Relaxed surfaces of ZnMgS2 (Pna21)

Miller indices refer to the conventional cell with roughly a = 6.8 Å, b = 7.8 Å, c = 6.3 Å. A slab's termination, or an adsorbate's site, needn't be the most stable one. Unless it was free, the lattice is the bulk crystal's, which may come from another functional.

A (010) slab (8 Mg, 16 S and 8 Zn atoms), relaxed in r2SCAN+rVV10:
32
Lattice="6.3429 0 0 0 6.7502 0 0 0 28.1112" pbc="T T F"
S 5.647 6.223 7.044
S 2.331 3.758 7.145
Mg 3.371 5.85 7.564
Zn 0.217 4.279 7.658
Mg 6.305 0.607 9.071
Zn 3.113 2.832 9.099
S 5.474 2.897 9.133
S 2.419 0.588 9.223
S 2.403 3.975 11.049
Zn 3.149 6.2 11.139
S 5.489 6.264 11.135
Mg 6.295 3.964 11.176
S 2.305 0.491 13.035
Zn 6.311 0.533 13.057
Mg 3.125 2.78 13.053
S 5.57 2.752 13.159
S 5.57 6.127 14.953
S 2.305 3.866 15.076
Zn 6.311 3.908 15.054
Mg 3.125 6.155 15.059
Mg 6.295 0.589 16.936
Zn 3.149 2.825 16.972
S 5.489 2.889 16.976
S 2.403 0.6 17.062
S 2.419 3.963 18.888
Mg 6.305 3.982 19.04
Zn 3.113 6.207 19.012
S 5.474 6.272 18.978
Zn 0.217 0.903 20.453
Mg 3.371 2.474 20.547
S 2.331 0.383 20.966
S 5.647 2.848 21.067

A (010) slab (8 Mg, 16 S and 8 Zn atoms), relaxed in r2SCAN+rVV10:
32
Lattice="6.3429 0 0 0 6.7502 0 0 0 28.1039" pbc="T T F"
S 2.346 0.421 7.056
S 5.659 2.873 7.13
Mg 3.35 2.504 7.528
Zn 0.248 0.896 7.656
Zn 6.304 3.928 9.073
Mg 3.111 6.162 9.105
S 5.578 6.172 9.112
S 2.312 3.868 9.226
S 5.483 2.89 11.034
Mg 6.292 0.592 11.146
Zn 3.145 2.83 11.149
S 2.404 0.604 11.15
S 2.398 3.985 13.03
Zn 3.133 6.208 13.048
Mg 6.292 3.96 13.067
S 5.467 6.247 13.147
S 2.295 0.504 14.957
Mg 3.121 2.79 15.037
Zn 6.305 0.542 15.056
S 5.57 2.765 15.074
Zn 6.317 3.92 16.955
S 5.576 6.146 16.954
Mg 3.12 6.158 16.958
S 2.311 3.86 17.069
S 5.484 2.882 18.878
S 2.407 0.578 18.992
Mg 6.283 0.589 18.999
Zn 3.132 2.822 19.031
Zn 3.42 5.855 20.448
Mg 0.179 4.246 20.575
S 2.487 3.877 20.974
S 5.517 6.329 21.048

A (110) slab (8 Mg, 16 S and 8 Zn atoms), relaxed in r2SCAN+rVV10 with the first 13 atoms held:
32
Lattice="6.3429 0 0 0 10.3279 0 0 0 23.7868" pbc="T T F"
Mg 3.165 5.504 10.133
S 5.611 5.435 10.158
Mg 6.336 1.107 11.022
S 2.439 1.073 11.087
Zn 3.179 9.214 11.449
S 5.514 9.196 11.518
S 2.342 4.687 12.276
Zn 0.007 4.758 12.269
Zn 3.179 2.562 12.734
S 5.514 2.633 12.727
S 2.342 8.451 13.485
Zn 0.007 8.434 13.554
S 5.611 6.247 13.916
S 2.419 0.371 7.083
S 5.568 8.465 7.532
Zn 0.294 0.093 7.673
Zn 3.439 8.951 8.012
S 2.424 4.158 8.282
S 5.613 1.846 8.796
Mg 3.123 1.925 8.807
Zn 0.343 3.859 8.908
Mg 6.323 7.736 9.704
S 2.441 7.814 9.746
Mg 3.158 6.221 14.014
Mg 6.292 1.716 14.934
S 2.432 1.899 14.867
Mg 3.433 10.036 14.896
S 5.706 9.742 15.35
Mg 0.23 5.15 15.851
Zn 3.481 3.586 16.061
S 2.519 5.596 16.251
S 5.569 3.197 16.708

A (100) slab (8 Mg, 16 S and 8 Zn atoms), relaxed in r2SCAN+rVV10:
32
Lattice="6.3429 0 0 0 7.8166 0 0 0 25.6729" pbc="T T F"
S 5.697 6.8 7.021
S 5.557 2.987 7.11
Mg 3.435 6.816 7.58
Zn 3.47 2.949 7.791
Mg 6.278 0.976 8.238
Zn 6.247 4.903 8.187
S 2.303 4.828 8.312
S 2.408 1.025 8.411
S 5.553 4.94 10.487
S 5.471 0.923 10.591
Mg 3.11 4.88 10.636
Zn 3.141 0.974 10.666
Zn 6.276 6.828 11.645
Mg 6.268 2.944 11.686
S 2.277 6.897 11.69
S 2.375 2.867 11.792
S 5.547 6.776 13.88
Zn 3.104 2.92 14.028
S 5.448 2.988 13.983
Mg 3.097 6.852 13.987
Mg 6.281 0.971 15.037
Zn 6.313 4.882 15.006
S 2.3 4.831 15.082
S 2.382 1.032 15.186
S 5.579 4.933 17.262
S 5.474 0.92 17.361
Mg 3.107 4.884 17.435
Zn 3.075 0.994 17.485
Zn 0.299 6.857 17.882
Mg 0.264 2.907 18.093
S 2.385 6.896 18.563
S 2.526 2.892 18.652

A (210) slab (16 Mg, 32 S and 16 Zn atoms), relaxed in r2SCAN+rVV10 with the first 24 atoms held:
64
Lattice="6.3429 0 0 0 17.0284 0 0 0 26.2945" pbc="T T F"
Mg 3.165 16.77 11.043
S 5.611 16.821 10.991
S 2.342 2.025 11.241
Zn 0.007 1.988 11.302
Zn 3.179 6.485 11.857
S 5.514 6.555 11.871
S 2.342 8.649 12.057
Zn 0.007 8.719 12.072
Zn 3.179 13.216 12.627
S 5.514 13.178 12.687
S 2.439 15.411 12.937
Mg 6.336 15.463 12.886
S 5.611 2.822 13.36
Mg 3.165 2.895 13.357
Mg 6.336 5.133 13.67
S 2.439 5.206 13.668
Mg 3.165 9.593 14.141
S 5.611 9.645 14.09
S 2.342 11.878 14.34
Zn 0.007 11.84 14.4
Zn 3.179 16.337 14.955
S 5.514 16.407 14.97
Zn 0.007 1.543 15.171
S 2.342 1.473 15.156
S 5.705 0.08 7.05
S 2.516 2.643 7.366
Mg 3.433 0.461 7.519
Mg 0.255 2.123 7.805
S 5.679 6.889 7.809
S 2.368 9.289 8.062
Mg 3.378 7.164 8.287
Zn 0.266 8.768 8.602
S 5.567 13.659 8.621
S 2.334 15.847 8.93
Zn 6.269 15.83 8.893
Zn 3.459 13.892 9.212
Zn 3.154 3.343 9.464
S 5.509 3.318 9.587
Mg 6.326 5.61 9.749
S 2.442 5.553 9.838
Mg 3.139 10.069 10.2
S 5.605 10.01 10.265
Mg 6.308 12.363 10.502
S 2.426 12.391 10.575
Zn 3.138 5.978 15.793
S 5.496 5.987 15.78
S 2.439 8.227 16.025
Mg 6.32 8.273 16.038
Mg 3.131 12.734 16.516
S 5.594 12.659 16.453
Mg 6.303 14.971 16.823
S 2.424 15.066 16.762
Zn 0.287 4.482 17.031
S 5.596 2.458 17.211
Mg 3.109 2.512 17.294
S 2.391 4.794 17.599
Zn 3.411 9.542 17.644
Zn 0.238 11.074 17.797
S 5.547 9.13 18.159
S 2.374 11.388 18.373
Zn 3.448 16.307 18.415
Mg 0.241 0.83 18.738
S 5.541 15.757 18.96
S 2.526 1.151 19.207

A (320) slab (24 Mg, 48 S and 24 Zn atoms), relaxed in r2SCAN+rVV10:
96
Lattice="6.3429 0 0 0 27.0585 0 0 0 24.2293" pbc="T T F"
S 2.316 26.576 7.035
S 5.499 3.962 7.147
S 2.334 6.223 7.118
S 5.646 17.278 7.084
S 2.466 19.875 7.105
S 5.629 24.154 7.052
S 5.496 10.581 7.191
S 2.474 13.057 7.182
Mg 3.336 24.501 7.527
Mg 0.173 12.676 7.612
Mg 3.375 17.727 7.55
Mg 0.207 19.4 7.611
Zn 0.222 26.104 7.646
Zn 3.369 4.337 7.718
Zn 0.204 5.864 7.695
Zn 3.385 11.082 7.725
Mg 3.092 0.569 9.05
Mg 6.272 2.802 9.117
Mg 3.113 7.354 9.1
Zn 6.281 9.579 9.107
S 2.295 9.654 9.147
Zn 3.129 14.091 9.141
Zn 6.293 16.323 9.077
Zn 3.109 20.83 9.099
Mg 6.282 23.089 9.11
S 5.554 0.46 9.165
S 2.388 2.909 9.233
S 5.575 7.341 9.172
S 5.485 14.131 9.236
S 2.309 16.281 9.163
S 2.397 23.065 9.245
S 5.463 20.792 9.25
S 5.554 17.468 11.023
S 2.286 19.72 11.011
S 2.296 26.41 11.046
S 5.562 10.622 11.119
S 2.391 13.048 11.141
Zn 6.29 19.689 11.145
S 5.464 24.288 11.097
Zn 6.298 26.474 11.137
S 5.476 3.903 11.176
Zn 3.133 3.963 11.205
S 2.404 6.195 11.184
Mg 6.29 6.211 11.228
Mg 3.111 10.705 11.196
Mg 6.281 12.961 11.234
Mg 3.106 17.426 11.164
Zn 3.123 24.226 11.16
Mg 3.119 0.525 13.001
S 5.576 0.54 13.045
Zn 6.305 2.772 13.024
Mg 3.11 20.834 12.996
Mg 6.283 23.089 13.034
S 2.304 2.833 13.053
Zn 3.126 7.321 13.092
S 2.293 9.506 13.132
Zn 6.294 9.569 13.069
Zn 3.119 14.105 13.084
Mg 6.277 16.368 13.065
S 5.563 20.746 13.088
S 2.39 23.172 13.11
S 5.467 7.384 13.184
S 5.458 14.074 13.218
S 2.383 16.326 13.206
S 5.56 3.827 14.996
S 5.568 10.729 14.984
S 2.292 13.002 14.979
S 2.313 19.664 14.993
Mg 3.1 3.934 15.113
S 2.382 6.276 15.065
Mg 3.11 10.706 15.119
Zn 6.281 12.964 15.13
S 5.48 17.513 15.066
Zn 6.301 19.703 15.089
S 5.467 24.14 15.082
Zn 3.109 24.215 15.123
Mg 6.284 26.441 15.129
S 2.404 26.453 15.057
Mg 6.263 6.167 15.179
Zn 3.122 17.471 15.153
Zn 3.375 0.872 16.535
Zn 0.198 2.399 16.511
Zn 0.214 22.713 16.504
Zn 3.394 7.691 16.583
Mg 3.378 14.394 16.618
Mg 3.344 21.118 16.617
Mg 0.164 9.294 16.703
Mg 0.203 16.067 16.679
S 5.646 20.737 17.047
S 2.324 23.213 17.038
S 5.505 0.513 17.112
S 2.328 2.774 17.082
S 5.637 13.919 17.125
S 2.475 16.517 17.146
S 5.487 7.218 17.195
S 2.457 9.64 17.178

A (120) slab (16 Mg, 32 S and 16 Zn atoms), relaxed in r2SCAN+rVV10:
64
Lattice="6.3429 0 0 0 15.6001 0 0 0 25.7469" pbc="T T F"
S 2.39 15.565 7.005
S 2.504 3.966 7.077
S 2.39 11.602 7.092
S 2.524 7.808 7.151
Mg 0.259 3.898 7.694
Mg 0.243 7.837 7.657
Zn 0.31 11.69 7.784
Zn 0.341 15.551 7.774
Mg 3.105 1.923 8.209
Zn 3.078 5.86 8.247
Mg 3.098 13.612 8.22
Zn 3.077 9.746 8.261
S 5.579 13.631 8.343
S 5.574 1.843 8.418
S 5.476 9.835 8.386
S 5.469 5.867 8.452
S 2.295 5.809 10.503
S 2.376 9.808 10.55
S 2.304 1.859 10.573
S 2.389 13.656 10.622
Zn 6.318 1.922 10.668
Zn 6.312 5.822 10.656
Mg 6.276 9.753 10.714
Mg 6.283 13.661 10.709
Mg 3.106 3.856 11.702
S 5.561 3.872 11.699
Mg 3.095 7.77 11.677
Zn 3.092 11.709 11.696
Zn 3.111 15.597 11.71
S 5.452 0.071 11.768
S 5.544 7.705 11.807
S 5.43 11.708 11.865
S 2.373 0.062 13.94
S 2.259 11.659 13.882
S 2.389 3.894 14.048
Mg 6.278 3.911 14.045
S 2.281 7.696 13.979
Zn 6.282 7.769 14.037
Zn 6.264 11.658 14.051
Mg 6.267 15.597 14.07
Mg 3.112 9.706 15.038
Mg 3.104 13.614 15.033
Zn 3.14 1.945 15.091
Zn 3.146 5.845 15.079
S 5.56 9.711 15.125
S 5.466 1.958 15.243
S 5.476 5.908 15.174
S 5.547 13.559 15.197
S 2.297 1.9 17.295
S 2.403 5.924 17.329
S 2.408 9.736 17.404
S 2.304 13.532 17.361
Zn 6.249 1.907 17.5
Mg 6.276 5.844 17.538
Mg 6.27 9.755 17.527
Zn 6.249 13.621 17.486
Zn 3.512 7.816 17.973
Zn 3.482 11.677 17.963
Mg 3.43 3.869 18.053
Mg 3.414 15.53 18.09
S 5.696 15.559 18.595
S 5.675 3.801 18.67
S 5.562 7.802 18.742
S 5.562 11.765 18.655

A (110) slab (16 Mg, 32 S and 16 Zn atoms), relaxed in r2SCAN+rVV10:
64
Lattice="6.3429 0 0 0 20.6558 0 0 0 25.0026" pbc="T T F"
S 2.353 0.325 7.05
S 5.503 18.764 7.534
Zn 0.239 0.061 7.695
Zn 3.375 19.255 8.019
S 2.351 4.127 8.203
S 2.305 14.399 8.265
Mg 3.079 1.909 8.734
S 5.563 1.804 8.84
S 5.622 12.025 8.779
Zn 0.302 3.812 8.916
Zn 0.218 14.049 8.97
Mg 3.318 12.442 9.125
S 2.457 7.87 9.561
Mg 6.265 17.989 9.685
S 2.379 18.135 9.765
Mg 3.073 5.563 9.992
Mg 3.084 15.806 10.048
S 5.545 5.405 10.141
Mg 0.206 7.597 10.147
S 5.543 15.709 10.21
S 2.39 1.093 11.006
Mg 6.265 11.408 11.023
Mg 6.276 1.062 11.09
S 2.388 11.386 11.099
Zn 3.094 9.133 11.344
S 5.453 19.465 11.484
Zn 3.111 19.57 11.48
S 5.441 9.175 11.55
S 2.297 4.734 12.207
S 2.282 15.023 12.249
Zn 6.301 4.744 12.288
Zn 6.276 15.06 12.357
Zn 3.105 2.588 12.646
Zn 3.129 12.903 12.715
S 5.454 2.625 12.753
S 5.468 12.914 12.795
S 2.27 8.473 13.452
Zn 6.283 18.734 13.523
S 2.282 18.839 13.518
Zn 6.266 8.515 13.659
S 5.559 6.261 13.903
Mg 3.105 16.586 13.913
Mg 3.094 6.239 13.98
S 5.562 16.555 13.996
S 2.372 1.939 14.793
Mg 3.378 10.051 14.855
S 2.374 12.242 14.862
Mg 6.256 1.841 14.955
Mg 6.245 12.085 15.011
S 5.551 20.169 15.237
Mg 3.094 20.314 15.318
S 5.628 9.778 15.442
Mg 0.147 5.205 15.877
Zn 3.389 3.599 16.033
Zn 3.473 13.836 16.087
S 2.451 5.623 16.223
S 2.392 15.844 16.162
Mg 6.251 15.739 16.268
S 5.477 3.248 16.737
S 5.523 13.52 16.8
Zn 0.204 19.049 16.984
Zn 3.41 17.587 17.307
S 2.331 19.54 17.469
S 5.524 17.323 17.952

A (210) slab (32 Mg, 64 S and 32 Zn atoms), relaxed in r2SCAN+rVV10:
128
Lattice="6.3429 0 0 0 34.0567 0 0 0 27.0271" pbc="T T F"
S 5.659 0.081 7.038
S 2.466 2.639 7.389
Mg 3.394 0.46 7.542
Mg 0.206 2.113 7.826
S 5.63 6.866 7.786
S 5.669 23.922 7.781
S 2.317 9.275 8.036
S 2.339 26.342 8.058
Mg 3.336 7.158 8.294
Mg 3.389 24.241 8.281
Zn 0.223 8.738 8.591
S 5.504 13.674 8.639
Zn 0.245 25.786 8.601
S 5.513 30.679 8.584
S 2.338 15.924 8.863
Zn 6.235 32.842 8.861
S 2.292 32.893 8.971
Zn 3.374 13.981 9.248
Zn 3.424 30.94 9.241
Zn 0.206 15.505 9.396
S 5.518 20.244 9.4
Zn 3.107 3.351 9.48
S 5.459 3.294 9.618
Mg 6.281 5.588 9.721
Mg 6.262 22.522 9.663
S 2.398 22.614 9.805
S 2.394 5.555 9.855
Zn 3.428 20.589 10.015
Mg 3.093 10.091 10.157
Mg 3.112 27.14 10.185
S 5.554 9.972 10.259
S 5.572 27.035 10.253
Mg 6.283 29.386 10.449
Mg 6.274 12.303 10.468
S 2.391 12.397 10.596
S 2.391 29.444 10.615
Mg 3.124 16.812 10.963
S 5.583 16.813 11.025
S 5.555 33.817 10.964
Mg 3.104 33.837 11.097
Zn 6.282 19.062 11.201
Zn 6.283 1.953 11.346
S 2.281 2.052 11.272
S 2.294 19.089 11.277
S 5.461 6.555 11.827
S 5.48 23.557 11.793
Zn 3.121 6.486 11.887
Zn 3.14 23.558 11.856
S 2.296 8.668 12.011
S 2.302 25.716 12.034
Zn 6.299 8.72 12.106
Zn 6.299 25.73 12.061
S 5.479 13.164 12.638
S 5.472 30.196 12.628
Zn 3.137 13.215 12.675
Zn 3.139 30.242 12.699
S 2.406 15.434 12.9
Mg 6.292 15.453 12.938
Mg 6.275 32.483 12.88
S 2.384 32.445 12.961
S 5.558 19.836 13.321
S 5.554 2.807 13.392
Mg 3.099 2.904 13.401
Mg 3.113 19.915 13.424
Mg 6.285 5.141 13.604
S 2.382 22.249 13.635
Mg 6.271 22.152 13.626
S 2.386 5.22 13.706
Mg 3.12 9.603 14.089
S 5.577 9.622 14.127
Mg 3.103 26.63 14.147
S 5.556 26.667 14.066
Zn 6.311 28.871 14.328
Zn 6.308 11.841 14.352
S 2.307 11.892 14.389
S 2.3 28.917 14.399
Zn 3.128 16.336 14.921
S 5.467 16.388 15.016
Zn 3.128 33.382 14.966
S 5.473 33.396 14.993
Zn 6.292 18.57 15.141
S 2.308 1.499 15.234
Zn 6.312 1.498 15.171
S 2.29 18.501 15.2
Zn 3.112 23.103 15.681
Zn 3.11 5.994 15.826
S 5.465 5.967 15.75
S 5.453 23.004 15.755
Mg 6.275 25.276 15.93
S 2.412 8.243 16.002
Mg 6.295 8.244 16.064
S 2.384 25.296 16.063
S 5.562 12.659 16.431
S 5.562 29.669 16.412
Mg 3.103 12.753 16.559
Mg 3.111 29.727 16.578
S 2.383 15.084 16.768
Mg 6.283 31.973 16.842
S 2.401 32.078 16.774
Mg 6.264 14.965 16.87
Zn 0.257 4.467 17.012
S 5.57 2.442 17.222
S 5.565 19.501 17.172
Mg 3.11 19.468 17.306
Mg 3.091 2.534 17.364
S 2.288 21.762 17.409
Zn 6.278 21.705 17.547
S 2.346 4.812 17.627
Zn 3.378 9.551 17.631
Zn 0.203 11.075 17.779
Zn 0.253 28.173 17.786
S 5.464 26.22 18.056
S 5.51 9.132 18.164
Zn 3.064 26.27 18.167
S 2.333 11.382 18.388
Zn 3.395 16.318 18.436
S 2.341 28.433 18.443
Zn 3.417 33.326 18.426
Mg 0.217 0.815 18.746
Mg 0.165 17.898 18.733
S 5.488 15.781 18.991
S 5.511 32.77 18.969
S 2.498 1.134 19.246
S 2.458 18.19 19.241
Mg 3.377 22.943 19.201
Mg 0.222 24.596 19.486
S 5.637 22.417 19.638
S 2.488 24.975 19.989
